Relaxed crystal structures

Tm2Fe2Br (P63/mmc), relaxed in r2SCAN:
{"group": "P6_3/mmc", "cell": {"a": 3.85, "c": 16.187}, "sites": [["Tm", "4e", 0, 0, 0.1098], ["Fe", "4f", "1/3", "2/3", 0.5075], ["Br", "2c", "1/3", "2/3", 0.25]]}

Gd2Fe2I (P63/mmc), relaxed in r2SCAN:
{"group": "P6_3/mmc", "cell": {"a": 4.066, "c": 17.202}, "sites": [["Gd", "4e", 0, 0, 0.1059], ["Fe", "4f", "1/3", "2/3", 0.5052], ["I", "2c", "1/3", "2/3", 0.25]]}

Lu2Ni2Br (P63/mmc), relaxed in r2SCAN:
{"group": "P6_3/mmc", "cell": {"a": 3.91, "c": 15.775}, "sites": [["Lu", "4e", 0, 0, 0.1053], ["Ni", "4f", "1/3", "2/3", 0.504], ["Br", "2c", "1/3", "2/3", 0.25]]}

Sc2Fe2I (P63/mmc), relaxed in r2SCAN:
{"group": "P6_3/mmc", "cell": {"a": 3.816, "c": 16.11}, "sites": [["Sc", "4e", 0, 0, 0.1052], ["Fe", "4f", "1/3", "2/3", 0.5085], ["I", "2c", "1/3", "2/3", 0.25]]}

Sc2Fe2Br (P63/mmc), relaxed in r2SCAN:
{"group": "P6_3/mmc", "cell": {"a": 3.749, "c": 15.536}, "sites": [["Sc", "4e", 0, 0, 0.1107], ["Fe", "4f", "1/3", "2/3", 0.51], ["Br", "2c", "1/3", "2/3", 0.25]]}

Sc2B2Cl (P63/mmc), relaxed in r2SCAN:
{"group": "P6_3/mmc", "cell": {"a": 3.235, "c": 14.449}, "sites": [["Sc", "4e", 0, 0, 0.1129], ["B", "4f", "1/3", "2/3", 0.5029], ["Cl", "2c", "1/3", "2/3", 0.25]]}

Sc2B2I (P63/mmc), relaxed in r2SCAN:
{"group": "P6_3/mmc", "cell": {"a": 3.395, "c": 15.476}, "sites": [["Sc", "4e", 0, 0, 0.1037], ["B", "4f", "1/3", "2/3", 0.5031], ["I", "2c", "1/3", "2/3", 0.25]]}

Zr2B2Cl (P63/mmc), relaxed in r2SCAN:
{"group": "P6_3/mmc", "cell": {"a": 3.268, "c": 14.82}, "sites": [["Zr", "4e", 0, 0, 0.1086], ["B", "4f", "1/3", "2/3", 0.4984], ["Cl", "2c", "1/3", "2/3", 0.25]]}

Th2Fe2I (P63/mmc), relaxed in r2SCAN:
{"group": "P6_3/mmc", "cell": {"a": 4.146, "c": 17.717}, "sites": [["Th", "4e", 0, 0, 0.1006], ["Fe", "4f", "1/3", "2/3", 0.5029], ["I", "2c", "1/3", "2/3", 0.25]]}

Th2Fe2Cl (P63/mmc), relaxed in r2SCAN:
{"group": "P6_3/mmc", "cell": {"a": 4.092, "c": 16.516}, "sites": [["Th", "4e", 0, 0, 0.1087], ["Fe", "4f", "1/3", "2/3", 0.5052], ["Cl", "2c", "1/3", "2/3", 0.25]]}

Gd2Co2I (P63/mmc), relaxed in r2SCAN:
{"group": "P6_3/mmc", "cell": {"a": 4.003, "c": 17.166}, "sites": [["Gd", "4e", 0, 0, 0.1058], ["Co", "4f", "1/3", "2/3", 0.5018], ["I", "2c", "1/3", "2/3", 0.25]]}

Zr2Be2I (P63/mmc), relaxed in r2SCAN:
{"group": "P6_3/mmc", "cell": {"a": 3.685, "c": 15.365}, "sites": [["Zr", "4e", 0, 0, 0.1075], ["Be", "4f", "1/3", "2/3", 0.503], ["I", "2c", "1/3", "2/3", 0.25]]}

Zr2Be2Cl (P63/mmc), relaxed in r2SCAN:
{"group": "P6_3/mmc", "cell": {"a": 3.557, "c": 14.388}, "sites": [["Zr", "4e", 0, 0, 0.116], ["Be", "4f", "1/3", "2/3", 0.5037], ["Cl", "2c", "1/3", "2/3", 0.25]]}

Lu2Co2I (P63/mmc), relaxed in r2SCAN:
{"group": "P6_3/mmc", "cell": {"a": 3.938, "c": 16.597}, "sites": [["Lu", "4e", 0, 0, 0.1032], ["Co", "4f", "1/3", "2/3", 0.5045], ["I", "2c", "1/3", "2/3", 0.25]]}
